Relaxed crystal structures

LaYAl2O6 (Pmc21), relaxed in PBE:
{"group": "Pmc2_1", "cell": {"a": 7.583, "b": 5.327, "c": 5.377}, "sites": [["Y", "2a", 0, 0.7424, 0.042], ["La", "2b", 0.5, 0.7568, 0.9727], ["Al", "4c", 0.2426, 0.2471, -0.0023], ["O", "2a", 0, 0.8311, 0.4743], ["O", "2b", 0.5, 0.6937, 0.5017], ["O", "4c", 0.2037, 0.4684, 0.2782], ["O", "4c", 0.2771, 0.0332, 0.7119]]}

LaYAl2O6 (Pmn21), relaxed in PBE:
{"group": "Pmn2_1", "cell": {"a": 7.554, "b": 5.387, "c": 5.335}, "sites": [["Y", "2a", 0, 0.795, 0.992], ["La", "2a", 0, 0.2706, 0.5077], ["Al", "4b", 0.2497, 0.7465, 0.5041], ["O", "2a", 0, 0.2297, 0.0611], ["O", "2a", 0, 0.7405, 0.4199], ["O", "4b", 0.2168, 0.0216, 0.7335], ["O", "4b", 0.2075, 0.5383, 0.7933]]}

LaYAl2O6 (P21/m), relaxed in PBE:
{"group": "P2_1/m", "cell": {"a": 5.376, "b": 7.56, "c": 5.341, "beta": 90.74}, "sites": [["Y", "2e", 0.0381, 0.25, 0.9932], ["La", "2e", 0.5247, 0.25, 0.5068], ["Al", "2c", 0, 0, 0.5], ["Al", "2b", 0.5, 0, 0], ["O", "2e", 0.4707, 0.25, 0.0586], ["O", "2e", 1.0029, 0.25, 0.4207], ["O", "4f", 0.2762, 0.0312, 0.724], ["O", "4f", 0.7861, 0.0419, 0.7852]]}

LuY(BO3)2 (R-3), relaxed in PBE:
{"group": "R-3", "cell": {"a": 4.977, "c": 16.57}, "sites": [["Y", "3a", 0, 0, 0], ["Lu", "3b", 0, 0, 0.5], ["B", "6c", 0, 0, 0.2486], ["O", "18f", 0.2763, -0.005, 0.249]]}

LuY(BO3)2 (P21), relaxed in PBE:
{"group": "P2_1", "cell": {"a": 8.332, "b": 4.393, "c": 6.451, "beta": 90.26}, "sites": [["Y", "2a", 1.0115, 0.078, 0.7583], ["Lu", "2a", 0.5103, 0.9928, 0.7422], ["B", "2a", 0.2506, 0.0624, 0.3846], ["B", "2a", 0.7449, 1.0059, 0.1153], ["O", "2a", 0.2335, 0.3357, 0.2828], ["O", "2a", 0.1173, 0.9055, 0.4533], ["O", "2a", 0.4073, 0.9529, 0.4127], ["O", "2a", 0.7258, 0.7336, 0.217], ["O", "2a", 0.614, 0.1697, 0.0452], ["O", "2a", 0.9037, 0.1067, 0.0897]]}

LuY(BO3)2 (P21/c), relaxed in PBE:
{"group": "P2_1/n", "cell": {"a": 4.539, "b": 6.401, "c": 8.295, "beta": 90.02}, "sites": [["Y", "2a", 0, 0, 0], ["Lu", "2d", 0, 0, 0.5], ["B", "4e", 0.0216, 0.6336, 0.2495], ["O", "4e", 0.2942, 0.5387, 0.2471], ["O", "4e", 0.881, 0.6799, 0.105], ["O", "4e", 0.8907, 0.6836, 0.3963]]}

Lu2Y2Hf3O12 (P-1), relaxed in PBE:
{"group": "P-1", "cell": {"a": 6.536, "b": 6.307, "c": 6.353, "alpha": 99.49, "beta": 99.83, "gamma": 98.68}, "sites": [["Hf", "1a", 0, 0, 0], ["Hf", "2i", 0.6688, 0.8483, 0.3985], ["Y", "2i", 0.3878, 0.6956, 0.8653], ["Lu", "2i", 0.8668, 0.3866, 0.6992], ["O", "2i", 0.4316, 0.5881, 0.1909], ["O", "2i", 0.1766, 0.4112, 0.5805], ["O", "2i", 0.5761, 0.1722, 0.43], ["O", "2i", 0.8791, 0.0255, 0.6801], ["O", "2i", 0.6969, 0.9206, 0.0889], ["O", "2i", 0.0542, 0.6838, 0.9306]]}

La2LuYO6 (P21/c), relaxed in PBE:
{"group": "P2_1/n", "cell": {"a": 5.876, "b": 6.078, "c": 8.516, "beta": 90.09}, "sites": [["La", "4e", 0.9844, 0.0482, 0.2496], ["Y", "2c", 0, 0.5, 0], ["Lu", "2b", 0.5, 0, 0], ["O", "4e", 0.1271, 0.443, 0.2525], ["O", "4e", 0.691, 0.3032, 0.0685], ["O", "4e", 0.1955, 0.1931, 0.9329]]}
